Relaxed structures from a DFT study of the gas-phase reaction Ru(C2H5)Cp(CO)2 + cyclo[OSiH2OSiH2OSiH2OSiH2] → Ru(OSiH2OSiH2OSiH2OSiH2CH2CH3)Cp(CO)2; second reactant: a molecular model of a siloxane ring of four Si, surface modeled: silica

They can include metastable forms and fragments. Learned potentials proposed many of the starting structures.

A free molecule (9 C, 18 H, 6 O, 1 Ru and 4 Si atoms, singlet), relaxed in ωB97X-D3(BJ):
38
pbc="F F F"
Ru 0.04 -2.251 -0.4
C 1.818 4.344 0.52
H 2.538 5.14 0.768
H 0.872 4.579 1.036
H 1.62 4.4 -0.562
C 2.334 2.954 0.912
H 3.283 2.732 0.392
H 2.559 2.912 1.994
Si 1.102 1.603 0.526
H -0.131 1.871 1.308
H 1.695 0.296 0.912
O 0.836 1.654 -1.098
Si -0.442 1.746 -2.1
H -0.067 2.693 -3.178
H -0.766 0.43 -2.699
O -1.753 2.37 -1.35
Si -3.17 1.87 -0.71
H -3.972 3.071 -0.394
H -3.859 1.007 -1.706
O -2.956 1.029 0.672
Si -2.133 -0.376 0.915
H -3.069 -1.511 0.649
H -1.774 -0.415 2.361
O -0.856 -0.422 -0.06
C 1.454 -3.839 0.156
H 2.171 -4.287 -0.531
C 1.703 -2.721 1.037
H 2.624 -2.145 1.106
C 0.528 -2.497 1.79
H 0.376 -1.679 2.493
C -0.466 -3.452 1.401
H -1.463 -3.553 1.826
C 0.128 -4.294 0.4
H -0.355 -5.138 -0.093
C -1.32 -2.637 -1.646
O -2.146 -2.908 -2.383
C 1.139 -1.475 -1.74
O 1.875 -1.101 -2.525

The reactants' complex (9 C, 18 H, 6 O, 1 Ru and 4 Si atoms, singlet), relaxed in ωB97X-D3(BJ):
38
pbc="F F F"
Ru -1.087 -0.218 -1.539
C 0.995 -0.46 -1.936
H 1.535 0.495 -1.848
H 1.388 -1.099 -1.13
C 1.296 -1.083 -3.297
H 0.799 -2.058 -3.43
H 0.963 -0.439 -4.128
H 2.38 -1.25 -3.431
C -2.844 -1.134 -0.455
H -3.442 -0.585 0.272
C -3.088 -1.216 -1.847
H -3.911 -0.743 -2.383
C -2.06 -2.036 -2.435
H -1.98 -2.314 -3.484
C -1.206 -2.472 -1.383
H -0.32 -3.096 -1.498
C -1.663 -1.905 -0.162
H -1.224 -2.05 0.822
C -1.103 0.995 -2.954
O -1.122 1.727 -3.836
C -0.625 1.119 -0.342
O -0.355 1.939 0.418
O 2.169 0.235 1.224
Si 1.48 -0.935 2.117
H 1.438 -2.172 1.309
H 2.259 -1.127 3.365
O -0.062 -0.559 2.503
Si -0.941 0.515 3.367
H -1.333 -0.113 4.649
H -2.134 0.869 2.566
O -0.065 1.839 3.714
Si 0.823 3.125 3.239
H 1.279 3.819 4.462
H 0.004 4.015 2.389
O 2.149 2.633 2.431
Si 2.805 1.738 1.239
H 4.257 1.639 1.508
H 2.546 2.362 -0.076
